Relaxed structures: R-3m PdCoO2(01-12) on P21/c Bi2O3(010)

5 cells of PdCoO2(01-12) on 2 of Bi2O3(010), with [01-1-1] along [100]; the film is strained by −2.4% and −4.4% in the plane and +3.4% along its normal. The learned potential PET-MAD placed the film on the substrate, for up to three pairs of terminations. DFT then relaxed up to 6 Å on each side of the interface, with the rest of the substrate held and the rest of the film rigid, and the same atoms of each slab alone.

The interface (40 Bi, 25 Co, 110 O and 25 Pd atoms), relaxed in r2SCAN+rVV10:
200
Lattice="5.8694 0 0 -0.1272 13.7384 0 0 0 46.08" pbc="T T F"
O 0.53 4.808 7.126
O 3.401 11.677 7.126
Bi 2.363 5.796 7.189
Bi 5.234 12.665 7.189
O 3.383 4.24 8.183
O 0.385 11.11 8.183
Bi 3.431 1.818 8.319
Bi 0.433 8.687 8.319
O 1.498 0.028 8.466
O 4.369 6.897 8.466
O 1.583 6.756 8.934
O 4.454 13.625 8.934
Bi 5.336 4.848 8.956
Bi 2.338 11.717 8.956
O 5.311 2.51 9.074
O 2.313 9.379 9.074
Bi 0.515 0.858 10.136
Bi 3.387 7.727 10.136
O 2.507 2.023 10.192
O 5.378 8.892 10.192
O 3.863 5.469 11.145
O 0.864 12.339 11.145
Bi 1.961 4.389 11.24
Bi 4.832 11.258 11.24
O 0.961 6.01 12.342
O 3.832 12.88 12.342
Bi 3.814 1.535 12.357
Bi 0.816 8.404 12.357
O 0.051 3.356 12.47
O 2.922 10.225 12.47
O 2.82 3.513 12.985
O 5.691 10.383 12.985
O 1.91 0.859 13.112
Bi 4.927 5.334 13.097
O 4.781 7.728 13.112
Bi 1.928 12.204 13.097
Bi 0.916 2.506 14.235
Bi 3.787 9.376 14.235
O 4.839 1.423 14.348
O 1.841 8.292 14.348
O 0.405 4.857 15.136
O 3.276 11.726 15.136
Bi 2.351 5.941 15.249
Bi 5.222 12.81 15.249
Bi 3.491 1.9 16.386
O 3.346 4.294 16.371
Bi 0.493 8.769 16.386
O 0.347 11.163 16.371
O 1.384 0.079 16.499
O 4.255 6.948 16.499
O 1.487 6.79 17.013
O 4.358 13.66 17.013
O 5.395 2.576 17.141
Bi 5.249 4.97 17.126
O 2.396 9.445 17.141
Bi 2.251 11.839 17.126
Bi 0.52 0.928 18.263
Bi 3.391 7.798 18.263
O 2.466 2.012 18.377
O 5.337 8.881 18.377
O 3.901 5.447 19.165
O 0.903 12.316 19.165
Bi 1.955 4.363 19.278
Bi 4.827 11.232 19.278
Bi 3.814 1.535 20.415
O 0.961 6.01 20.4
Bi 0.816 8.404 20.415
O 3.832 12.88 20.4
O 0.051 3.356 20.528
O 2.922 10.225 20.528
O 2.82 3.513 21.042
O 5.691 10.383 21.042
O 1.895 0.854 21.132
Bi 4.923 5.33 21.132
O 4.762 7.724 21.12
Bi 1.936 12.19 21.123
Bi 0.907 2.478 22.279
Bi 3.768 9.316 22.279
O 4.818 1.425 22.398
O 1.812 8.311 22.397
O 0.383 4.86 23.227
Bi 2.345 5.949 23.232
O 3.354 11.66 23.31
Bi 5.301 12.791 23.271
O 4.196 7.002 24.342
O 1.487 0.062 24.415
Bi 3.532 1.944 24.528
O 3.353 4.394 24.471
O 0.488 11.232 24.457
Bi 0.392 8.909 24.601
O 1.418 6.843 24.928
O 4.437 13.718 24.939
O 5.501 2.752 24.964
Bi 5.316 5.006 25.131
Bi 2.385 11.941 25.18
O 2.357 9.428 25.337
Bi 0.581 1.112 26.128
Bi 3.25 7.685 26.106
O 5.05 8.833 26.434
O 2.828 1.542 26.57
O 1.297 2.904 27.997
O 1.353 5.614 27.951
O 1.357 8.379 27.996
O 1.335 11.111 27.984
O 1.385 0.031 28.062
Co 2.421 1.515 28.513
Co 2.342 4.255 28.621
Pd 5.379 5.606 28.61
Co 2.382 6.989 28.601
Pd 5.395 8.374 28.626
Co 2.345 9.753 28.639
Pd 5.357 11.128 28.637
Pd 5.405 0.092 28.732
Pd 5.359 2.883 28.694
Co 2.341 12.467 28.661
O 3.536 0.15 29.217
O 3.481 2.889 29.195
O 3.499 5.611 29.206
O 3.502 8.379 29.217
O 3.485 11.116 29.235
O 1.896 1.491 30.379
O 1.87 4.246 30.416
O 1.855 6.987 30.4
O 1.846 9.732 30.422
O 1.815 12.47 30.435
Co 2.996 0.137 31.02
Pd 0.055 1.504 31.042
Co 2.961 2.869 31.009
Pd 0.02 4.259 31.038
Co 2.951 5.62 31.018
Pd 0.003 7.004 31.003
Co 2.935 8.364 31.022
Pd -0.008 9.733 31.026
Co 2.918 11.113 31.036
Pd -0.04 12.475 31.055
O 4.068 1.514 31.644
O 4.041 4.254 31.648
O 4.027 7 31.643
O 4.012 9.743 31.653
O 3.977 12.504 31.657
O 2.437 0.12 32.835
O 2.411 2.865 32.833
O 2.386 5.616 32.832
O 2.362 8.361 32.831
O 2.337 11.108 32.837
Pd 0.588 0.13 33.453
Co 3.51 1.501 33.454
Pd 0.563 2.878 33.453
Co 3.485 4.248 33.454
Pd 0.537 5.625 33.453
Co 3.459 6.996 33.454
Pd 0.512 8.373 33.453
Co 3.434 9.744 33.454
Pd 0.486 11.121 33.453
Co 3.408 12.492 33.454
O 4.608 0.136 34.073
O 4.583 2.884 34.073
O 4.557 5.632 34.073
O 4.532 8.379 34.073
O 4.506 11.127 34.073
O 2.946 1.496 35.256
O 2.921 4.244 35.256
O 2.895 6.992 35.256
O 2.87 9.739 35.256
O 2.845 12.487 35.256
Co 4.038 0.132 35.89
Pd 1.094 1.505 35.865
Co 4.013 2.879 35.89
Pd 1.069 4.253 35.865
Co 3.988 5.627 35.89
Pd 1.043 7.001 35.865
Co 3.962 8.375 35.89
Pd 1.018 9.748 35.865
Co 3.937 11.122 35.89
Pd 0.993 12.496 35.865
O 5.109 1.514 36.501
O 5.084 4.262 36.501
O 5.058 7.009 36.501
O 5.033 9.757 36.501
O 5.007 12.505 36.501
O 3.494 0.128 37.711
O 3.468 2.876 37.711
O 3.443 5.623 37.711
O 3.417 8.371 37.711
O 3.392 11.119 37.711
Pd 1.595 0.138 38.254
Co 4.639 1.511 38.292
Pd 1.569 2.886 38.254
Co 4.613 4.258 38.292
Pd 1.544 5.633 38.254
Co 4.588 7.006 38.292
Pd 1.519 8.381 38.254
Co 4.563 9.754 38.292
Pd 1.493 11.129 38.254
Co 4.537 12.502 38.292
O 5.638 0.145 38.948
O 5.612 2.893 38.948
O 5.587 5.641 38.948
O 5.562 8.388 38.948
O 5.536 11.136 38.948

The strained slab of R-3m PdCoO2(01-12) alone (25 Co, 50 O and 25 Pd atoms), relaxed in r2SCAN+rVV10:
100
Lattice="5.8694 0 0 -0.1272 13.7384 0 0 0 24" pbc="T T F"
O 1.391 0.106 6.534
O 1.366 2.854 6.534
O 1.341 5.602 6.534
O 1.315 8.349 6.534
O 1.29 11.097 6.534
Pd 5.431 0.112 7.203
Co 2.38 1.489 7.17
Pd 5.406 2.859 7.203
Co 2.354 4.236 7.17
Pd 5.38 5.607 7.203
Co 2.329 6.984 7.17
Pd 5.355 8.355 7.203
Co 2.304 9.732 7.17
Pd 5.329 11.102 7.203
Co 2.278 12.48 7.17
O 3.541 0.124 7.759
O 3.515 2.871 7.759
O 3.49 5.619 7.759
O 3.465 8.367 7.759
O 3.439 11.114 7.759
O 1.901 1.484 8.963
O 1.875 4.231 8.963
O 1.85 6.979 8.963
O 1.824 9.727 8.963
O 1.799 12.474 8.963
Co 2.999 0.119 9.567
Pd 0.049 1.492 9.58
Co 2.973 2.866 9.567
Pd 0.024 4.24 9.58
Co 2.948 5.614 9.567
Pd -0.002 6.988 9.58
Co 2.922 8.362 9.567
Pd -0.027 9.736 9.58
Co 2.897 11.109 9.567
Pd -0.052 12.483 9.58
O 4.07 1.501 10.195
O 4.044 4.249 10.195
O 4.019 6.997 10.195
O 3.993 9.744 10.195
O 3.968 12.492 10.195
O 2.431 0.113 11.382
O 2.406 2.861 11.382
O 2.38 5.609 11.382
O 2.355 8.356 11.382
O 2.329 11.104 11.382
Pd 0.582 0.125 12
Co 3.504 1.495 12.001
Pd 0.556 2.872 12
Co 3.478 4.243 12.001
Pd 0.531 5.62 12
Co 3.453 6.991 12.001
Pd 0.505 8.368 12
Co 3.427 9.738 12.001
Pd 0.48 11.115 12
Co 3.402 12.486 12.001
O 4.602 0.131 12.62
O 4.577 2.878 12.62
O 4.551 5.626 12.62
O 4.526 8.374 12.62
O 4.5 11.122 12.62
O 2.94 1.491 13.802
O 2.915 4.238 13.802
O 2.889 6.986 13.802
O 2.864 9.734 13.802
O 2.838 12.481 13.802
Co 4.032 0.126 14.437
Pd 1.088 1.5 14.411
Co 4.007 2.874 14.437
Pd 1.063 4.247 14.411
Co 3.981 5.621 14.437
Pd 1.037 6.995 14.411
Co 3.956 8.369 14.437
Pd 1.012 9.743 14.411
Co 3.93 11.117 14.437
Pd 0.986 12.49 14.411
O 5.103 1.509 15.048
O 5.077 4.256 15.048
O 5.052 7.004 15.048
O 5.027 9.752 15.048
O 5.001 12.499 15.048
O 3.487 0.122 16.258
O 3.462 2.87 16.258
O 3.437 5.618 16.258
O 3.411 8.366 16.258
O 3.386 11.113 16.258
Pd 1.589 0.133 16.801
Co 4.633 1.505 16.839
Pd 1.563 2.88 16.801
Co 4.607 4.253 16.839
Pd 1.538 5.628 16.801
Co 4.582 7.001 16.839
Pd 1.512 8.376 16.801
Co 4.556 9.748 16.839
Pd 1.487 11.123 16.801
Co 4.531 12.496 16.839
O 5.632 0.14 17.494
O 5.606 2.888 17.494
O 5.581 5.635 17.494
O 5.555 8.383 17.494
O 5.53 11.131 17.494
